Relaxed structures from a DFT study of the etch step *TiCl3 + *Cl → TiCl4(g) (the Ti is an adatom, and takes Cl from the terrace) on Ti(0001) with 5.1 Cl per nm² on its terrace

They can include metastable forms and reference structures, such as a clean host or a free molecule. Learned potentials proposed many of the starting structures, and made any amorphous part.

A slab (Cl9Ti65, net moment 13.8 μB), relaxed in r2SCAN+rVV10 with the first 32 atoms held:
74
Lattice="11.7103 0 0 -5.8552 10.1414 0 0 0 22.5" pbc="T T F"
Ti 0 1.69 6
Ti 2.928 1.69 6
Ti 5.855 1.69 6
Ti 8.783 1.69 6
Ti -1.464 4.226 6
Ti 1.464 4.226 6
Ti 4.391 4.226 6
Ti 7.319 4.226 6
Ti -2.928 6.761 6
Ti 0 6.761 6
Ti 2.928 6.761 6
Ti 5.855 6.761 6
Ti -4.391 9.296 6
Ti -1.464 9.296 6
Ti 1.464 9.296 6
Ti 4.391 9.296 6
Ti 1.464 0.845 8.313
Ti 4.391 0.845 8.313
Ti 7.319 0.845 8.313
Ti 10.246 0.845 8.313
Ti 0 3.381 8.313
Ti 2.928 3.381 8.313
Ti 5.855 3.381 8.313
Ti 8.783 3.381 8.313
Ti -1.464 5.916 8.313
Ti 1.464 5.916 8.313
Ti 4.391 5.916 8.313
Ti 7.319 5.916 8.313
Ti -2.928 8.451 8.313
Ti 0 8.451 8.313
Ti 2.928 8.451 8.313
Ti 5.855 8.451 8.313
Ti 4.34 4.098 10.539
Ti 2.793 6.86 10.525
Ti 8.745 1.672 10.696
Ti -1.361 4.21 10.713
Ti 6.03 6.869 10.666
Ti 4.446 9.193 10.717
Ti -4.488 9.38 10.709
Ti 2.945 1.634 10.786
Ti 5.9 1.679 10.752
Ti 0.068 1.783 10.821
Ti 1.516 4.292 10.75
Ti 7.211 4.281 10.754
Ti -2.943 6.593 10.797
Ti -0.048 6.824 10.776
Ti -1.412 9.303 10.777
Ti 1.469 9.369 10.878
Ti 4.328 5.902 12.39
Ti 10.223 0.809 12.841
Ti -2.999 8.392 12.769
Ti 8.859 3.436 12.888
Ti 5.668 3.48 12.863
Ti 1.577 5.96 12.934
Ti 3.067 8.381 12.91
Ti 1.526 0.76 13.041
Ti 4.435 0.873 13.02
Ti -1.402 5.842 12.995
Ti 7.38 0.997 13.063
Ti 2.981 3.346 13.072
Ti 0.137 3.518 13.073
Ti 0.038 8.449 13.14
Ti 7.132 5.844 13.159
Ti 5.875 8.326 13.162
Cl 7.196 3.165 14.704
Ti 4.005 6.007 14.71
Cl -1.758 7.557 14.737
Cl 11.566 0.118 14.786
Cl -1.432 4.112 14.842
Cl 5.942 0.131 14.854
Cl 2.967 1.51 14.879
Cl 1.919 7.592 14.918
Cl 1.861 4.486 14.979
Cl 6.218 6.817 15.332

A slab (Cl9Ti65, net moment 13.3 μB), relaxed in r2SCAN+rVV10 with the first 32 atoms held:
74
Lattice="11.7103 0 0 -5.8552 10.1414 0 0 0 22.5" pbc="T T F"
Ti 0 1.69 6
Ti 2.928 1.69 6
Ti 5.855 1.69 6
Ti 8.783 1.69 6
Ti -1.464 4.226 6
Ti 1.464 4.226 6
Ti 4.391 4.226 6
Ti 7.319 4.226 6
Ti -2.928 6.761 6
Ti 0 6.761 6
Ti 2.928 6.761 6
Ti 5.855 6.761 6
Ti -4.391 9.296 6
Ti -1.464 9.296 6
Ti 1.464 9.296 6
Ti 4.391 9.296 6
Ti 1.464 0.845 8.313
Ti 4.391 0.845 8.313
Ti 7.319 0.845 8.313
Ti 10.246 0.845 8.313
Ti 0 3.381 8.313
Ti 2.928 3.381 8.313
Ti 5.855 3.381 8.313
Ti 8.783 3.381 8.313
Ti -1.464 5.916 8.313
Ti 1.464 5.916 8.313
Ti 4.391 5.916 8.313
Ti 7.319 5.916 8.313
Ti -2.928 8.451 8.313
Ti 0 8.451 8.313
Ti 2.928 8.451 8.313
Ti 5.855 8.451 8.313
Ti 2.872 1.53 10.598
Ti 7.347 4.185 10.64
Ti 1.356 4.332 10.602
Ti 4.55 4.333 10.572
Ti 0.044 1.694 10.702
Ti -1.504 9.24 10.714
Ti 1.363 9.376 10.728
Ti 4.462 9.372 10.67
Ti 5.797 1.711 10.757
Ti 8.734 1.662 10.781
Ti -1.485 4.185 10.769
Ti 2.951 6.602 10.819
Ti -2.848 6.801 10.795
Ti 5.745 6.83 10.766
Ti -4.392 9.213 10.85
Ti 0.149 6.778 10.91
Ti 3.012 3.36 12.391
Ti 2.91 8.487 12.727
Ti 7.267 5.857 12.828
Ti 0.194 3.347 12.865
Ti 5.801 3.422 12.885
Ti 8.714 3.444 12.938
Ti 1.414 0.888 13.042
Ti 4.384 0.866 12.957
Ti 10.215 0.948 12.974
Ti -1.446 5.87 13.031
Ti 5.682 8.441 13.004
Ti -0.065 8.542 12.991
Ti -2.932 8.494 13.082
Ti 7.282 0.875 13.169
Ti 4.416 5.789 13.249
Ti 1.64 5.738 13.277
Ti 3.297 3.091 14.709
Cl -0.152 4.734 14.836
Cl 6.236 6.839 14.818
Cl -1.528 7.592 14.832
Cl 1.596 8.984 14.777
Cl 5.655 10.127 14.79
Cl 5.623 2.048 14.936
Cl 8.907 1.963 14.851
Cl 2.935 0.451 14.957
Cl 3.092 5.43 15.403

A slab (Cl9Ti65, net moment 13.7 μB), relaxed in r2SCAN+rVV10 with the first 32 atoms held:
74
Lattice="11.7103 0 0 -5.8552 10.1414 0 0 0 22.5" pbc="T T F"
Ti 0 1.69 6
Ti 2.928 1.69 6
Ti 5.855 1.69 6
Ti 8.783 1.69 6
Ti -1.464 4.226 6
Ti 1.464 4.226 6
Ti 4.391 4.226 6
Ti 7.319 4.226 6
Ti -2.928 6.761 6
Ti 0 6.761 6
Ti 2.928 6.761 6
Ti 5.855 6.761 6
Ti -4.391 9.296 6
Ti -1.464 9.296 6
Ti 1.464 9.296 6
Ti 4.391 9.296 6
Ti 1.464 0.845 8.313
Ti 4.391 0.845 8.313
Ti 7.319 0.845 8.313
Ti 10.246 0.845 8.313
Ti 0 3.381 8.313
Ti 2.928 3.381 8.313
Ti 5.855 3.381 8.313
Ti 8.783 3.381 8.313
Ti -1.464 5.916 8.313
Ti 1.464 5.916 8.313
Ti 4.391 5.916 8.313
Ti 7.319 5.916 8.313
Ti -2.928 8.451 8.313
Ti 0 8.451 8.313
Ti 2.928 8.451 8.313
Ti 5.855 8.451 8.313
Ti 4.351 4.069 10.544
Ti 2.805 6.861 10.529
Ti 5.951 1.693 10.736
Ti -1.379 4.215 10.678
Ti 1.521 4.312 10.731
Ti 7.215 4.284 10.74
Ti 5.99 6.862 10.677
Ti -4.483 9.357 10.698
Ti 2.942 1.65 10.782
Ti 8.823 1.637 10.762
Ti 0.066 1.756 10.847
Ti -2.986 6.613 10.779
Ti -0.066 6.836 10.77
Ti -1.419 9.312 10.795
Ti 1.428 9.313 10.836
Ti 4.456 9.252 10.763
Ti 4.292 5.871 12.404
Ti -3.009 8.39 12.764
Ti 5.658 3.476 12.865
Ti 8.821 3.481 12.868
Ti -1.467 5.868 12.888
Ti 1.531 5.976 12.926
Ti 3.057 8.406 12.911
Ti 1.59 0.715 13.026
Ti 10.317 0.834 13.032
Ti 4.465 0.938 13.001
Ti 7.405 0.902 13.005
Ti 0.1 3.529 13
Ti 2.923 3.376 13.077
Ti 0.029 8.458 13.147
Ti 7.14 5.791 13.228
Ti 5.868 8.284 13.159
Cl -1.425 2.736 14.73
Cl 7.182 3.586 14.744
Ti 3.932 6.015 14.716
Cl -1.752 7.494 14.717
Cl 5.974 0.199 14.843
Cl -5.786 10.071 14.83
Cl 2.987 1.561 14.866
Cl 1.685 4.467 14.947
Cl 1.888 7.591 14.912
Cl 6.14 6.807 15.353

A slab (Cl5Ti64, net moment 6.5 μB), relaxed in r2SCAN+rVV10 with the first 32 atoms held:
69
Lattice="11.7103 0 0 -5.8552 10.1414 0 0 0 22.5" pbc="T T F"
Ti 0 1.69 6
Ti 2.928 1.69 6
Ti 5.855 1.69 6
Ti 8.783 1.69 6
Ti -1.464 4.226 6
Ti 1.464 4.226 6
Ti 4.391 4.226 6
Ti 7.319 4.226 6
Ti -2.928 6.761 6
Ti 0 6.761 6
Ti 2.928 6.761 6
Ti 5.855 6.761 6
Ti -4.391 9.296 6
Ti -1.464 9.296 6
Ti 1.464 9.296 6
Ti 4.391 9.296 6
Ti 1.464 0.845 8.313
Ti 4.391 0.845 8.313
Ti 7.319 0.845 8.313
Ti 10.246 0.845 8.313
Ti 0 3.381 8.313
Ti 2.928 3.381 8.313
Ti 5.855 3.381 8.313
Ti 8.783 3.381 8.313
Ti -1.464 5.916 8.313
Ti 1.464 5.916 8.313
Ti 4.391 5.916 8.313
Ti 7.319 5.916 8.313
Ti -2.928 8.451 8.313
Ti 0 8.451 8.313
Ti 2.928 8.451 8.313
Ti 5.855 8.451 8.313
Ti -1.44 4.246 10.735
Ti 1.459 4.228 10.698
Ti 7.34 4.209 10.678
Ti 4.373 4.257 10.736
Ti -2.935 6.734 10.731
Ti 2.962 6.767 10.712
Ti 5.83 6.755 10.727
Ti -4.424 9.284 10.718
Ti 0.011 1.69 10.837
Ti 2.935 1.672 10.775
Ti 5.848 1.696 10.766
Ti 8.833 1.678 10.758
Ti -0.035 6.836 10.792
Ti -1.439 9.335 10.831
Ti 1.414 9.274 10.773
Ti 4.395 9.354 10.78
Ti 7.373 0.871 12.94
Ti 8.746 3.416 12.915
Ti 0.035 3.458 12.945
Ti 5.871 3.455 12.857
Ti 1.489 5.911 12.865
Ti 7.27 5.878 12.881
Ti -2.971 8.411 12.89
Ti 2.919 8.427 12.886
Ti 1.551 0.755 13.027
Ti 2.915 3.4 12.963
Ti -1.476 5.894 12.956
Ti 4.368 5.925 12.957
Ti 5.838 8.373 12.952
Ti 10.244 0.847 13.094
Ti 4.389 0.925 13.083
Ti 0.018 8.461 13.122
Cl 5.998 0.165 14.842
Cl -1.484 2.759 14.778
Cl -1.635 7.508 14.793
Cl 5.909 9.947 14.816
Cl 2.875 1.831 14.877

A slab (Cl9Ti65, net moment 15.7 μB), relaxed in r2SCAN+rVV10 with the first 32 atoms held:
74
Lattice="11.7103 0 0 -5.8552 10.1414 0 0 0 22.5" pbc="T T F"
Ti 0 1.69 6
Ti 2.928 1.69 6
Ti 5.855 1.69 6
Ti 8.783 1.69 6
Ti -1.464 4.226 6
Ti 1.464 4.226 6
Ti 4.391 4.226 6
Ti 7.319 4.226 6
Ti -2.928 6.761 6
Ti 0 6.761 6
Ti 2.928 6.761 6
Ti 5.855 6.761 6
Ti -4.391 9.296 6
Ti -1.464 9.296 6
Ti 1.464 9.296 6
Ti 4.391 9.296 6
Ti 1.464 0.845 8.313
Ti 4.391 0.845 8.313
Ti 7.319 0.845 8.313
Ti 10.246 0.845 8.313
Ti 0 3.381 8.313
Ti 2.928 3.381 8.313
Ti 5.855 3.381 8.313
Ti 8.783 3.381 8.313
Ti -1.464 5.916 8.313
Ti 1.464 5.916 8.313
Ti 4.391 5.916 8.313
Ti 7.319 5.916 8.313
Ti -2.928 8.451 8.313
Ti 0 8.451 8.313
Ti 2.928 8.451 8.313
Ti 5.855 8.451 8.313
Ti 1.392 4.269 10.585
Ti -1.433 9.252 10.644
Ti 2.881 1.612 10.666
Ti 8.806 1.649 10.69
Ti 5.821 1.792 10.745
Ti 4.448 4.276 10.654
Ti 2.959 6.773 10.694
Ti -4.345 9.331 10.711
Ti 1.399 9.274 10.729
Ti 4.335 9.367 10.65
Ti 0.039 1.678 10.782
Ti -1.385 4.211 10.833
Ti 5.891 6.747 10.762
Ti -0.098 6.793 10.819
Ti 7.221 4.223 10.856
Ti -2.963 6.608 10.906
Ti 2.924 3.388 12.611
Ti 5.797 8.519 12.749
Ti 4.383 0.734 12.813
Ti 7.291 0.904 12.879
Ti 8.744 3.342 12.875
Ti 1.518 5.865 12.884
Ti -2.872 8.442 12.919
Ti 2.981 8.501 12.909
Ti 1.51 0.823 13.037
Ti 10.295 0.917 13.017
Ti 0.23 3.317 13.046
Ti 4.317 5.914 12.961
Ti 0.005 8.519 12.956
Ti 5.678 3.336 13.126
Ti -1.395 5.845 13.185
Ti 7.211 5.893 13.179
Cl 8.682 0.099 14.727
Cl -4.564 7.983 14.702
Cl 3.865 2.15 14.778
Cl 8.758 4.825 14.848
Cl -1.324 7.801 14.822
Cl 0.094 1.554 14.907
Ti 2.886 4.471 14.894
Cl 2.807 6.945 14.858
Cl 0.345 4.88 14.989
Cl 5.489 4.993 15.03

A slab (Cl9Ti65, net moment 14.2 μB), relaxed in r2SCAN+rVV10 with the first 32 atoms held:
74
Lattice="11.7103 0 0 -5.8552 10.1414 0 0 0 22.5" pbc="T T F"
Ti 0 1.69 6
Ti 2.928 1.69 6
Ti 5.855 1.69 6
Ti 8.783 1.69 6
Ti -1.464 4.226 6
Ti 1.464 4.226 6
Ti 4.391 4.226 6
Ti 7.319 4.226 6
Ti -2.928 6.761 6
Ti 0 6.761 6
Ti 2.928 6.761 6
Ti 5.855 6.761 6
Ti -4.391 9.296 6
Ti -1.464 9.296 6
Ti 1.464 9.296 6
Ti 4.391 9.296 6
Ti 1.464 0.845 8.313
Ti 4.391 0.845 8.313
Ti 7.319 0.845 8.313
Ti 10.246 0.845 8.313
Ti 0 3.381 8.313
Ti 2.928 3.381 8.313
Ti 5.855 3.381 8.313
Ti 8.783 3.381 8.313
Ti -1.464 5.916 8.313
Ti 1.464 5.916 8.313
Ti 4.391 5.916 8.313
Ti 7.319 5.916 8.313
Ti -2.928 8.451 8.313
Ti 0 8.451 8.313
Ti 2.928 8.451 8.313
Ti 5.855 8.451 8.313
Ti 1.356 4.263 10.604
Ti 1.49 9.181 10.642
Ti 2.923 1.576 10.653
Ti 8.835 1.707 10.699
Ti -1.436 4.215 10.693
Ti 4.51 4.276 10.686
Ti -2.984 6.723 10.732
Ti -1.374 9.317 10.706
Ti 0.048 1.737 10.752
Ti 5.769 1.761 10.785
Ti 7.282 4.226 10.827
Ti 2.941 6.682 10.755
Ti -0.052 6.806 10.753
Ti 5.827 6.808 10.823
Ti -4.448 9.349 10.793
Ti 4.318 9.319 10.757
Ti 2.937 3.41 12.598
Ti 7.365 0.727 12.719
Ti 8.841 3.404 12.878
Ti -1.521 5.881 12.886
Ti 1.444 5.853 12.94
Ti -2.859 8.494 12.918
Ti 0.085 8.512 12.945
Ti 4.315 0.77 12.99
Ti 10.324 0.861 12.988
Ti 1.491 0.991 13.028
Ti 0.043 3.404 13.027
Ti 5.781 8.547 13.005
Ti 5.838 3.335 13.139
Ti 4.312 5.826 13.055
Ti 7.303 5.99 13.057
Ti 2.929 8.344 13.058
Cl 7.612 2.226 14.675
Cl 4.039 2.431 14.829
Cl -4.342 7.894 14.771
Cl -1.277 9.188 14.826
Ti 2.041 4 14.928
Cl 5.884 5.102 14.865
Cl -0.17 5.206 14.866
Cl 4.249 9.44 14.86
Cl 2.838 6.467 15.016
Cl 0.551 1.939 15.157

A slab (Cl9Ti65, net moment 15.2 μB), relaxed in r2SCAN+rVV10 with the first 32 atoms held:
74
Lattice="11.7103 0 0 -5.8552 10.1414 0 0 0 22.5" pbc="T T F"
Ti 0 1.69 6
Ti 2.928 1.69 6
Ti 5.855 1.69 6
Ti 8.783 1.69 6
Ti -1.464 4.226 6
Ti 1.464 4.226 6
Ti 4.391 4.226 6
Ti 7.319 4.226 6
Ti -2.928 6.761 6
Ti 0 6.761 6
Ti 2.928 6.761 6
Ti 5.855 6.761 6
Ti -4.391 9.296 6
Ti -1.464 9.296 6
Ti 1.464 9.296 6
Ti 4.391 9.296 6
Ti 1.464 0.845 8.313
Ti 4.391 0.845 8.313
Ti 7.319 0.845 8.313
Ti 10.246 0.845 8.313
Ti 0 3.381 8.313
Ti 2.928 3.381 8.313
Ti 5.855 3.381 8.313
Ti 8.783 3.381 8.313
Ti -1.464 5.916 8.313
Ti 1.464 5.916 8.313
Ti 4.391 5.916 8.313
Ti 7.319 5.916 8.313
Ti -2.928 8.451 8.313
Ti 0 8.451 8.313
Ti 2.928 8.451 8.313
Ti 5.855 8.451 8.313
Ti 2.924 1.626 10.639
Ti 1.341 4.265 10.592
Ti 0.077 1.688 10.738
Ti -1.458 4.155 10.69
Ti 4.495 4.225 10.684
Ti 2.916 6.655 10.716
Ti -3.032 6.799 10.743
Ti 0.028 6.787 10.674
Ti -1.457 9.24 10.676
Ti 4.337 9.291 10.709
Ti 8.791 1.67 10.778
Ti 7.308 4.3 10.837
Ti 5.806 6.748 10.793
Ti 1.449 9.323 10.762
Ti -4.367 9.36 10.806
Ti 5.931 1.744 10.86
Ti 2.9 3.425 12.608
Ti -1.503 5.885 12.78
Ti 4.355 0.788 12.887
Ti 10.382 0.823 12.94
Ti 8.799 3.402 12.913
Ti 1.432 5.828 12.936
Ti -0.005 8.378 12.885
Ti 5.837 8.519 12.876
Ti 0.048 3.366 12.997
Ti 4.289 5.856 13.035
Ti 2.923 8.289 12.953
Ti -2.808 8.506 13.014
Ti 7.434 0.778 13.078
Ti 1.524 0.971 13.051
Ti 5.838 3.394 13.128
Ti 7.316 6.026 13.089
Cl 3.981 2.445 14.763
Cl 7.476 2.512 14.815
Cl -0.227 5.175 14.816
Cl -4.403 7.995 14.794
Cl -1.108 9.339 14.811
Cl 3.223 9.916 14.762
Ti 1.981 4 14.936
Cl 5.804 5.186 14.855
Cl 2.789 6.496 14.998
Cl 0.464 1.892 15.13
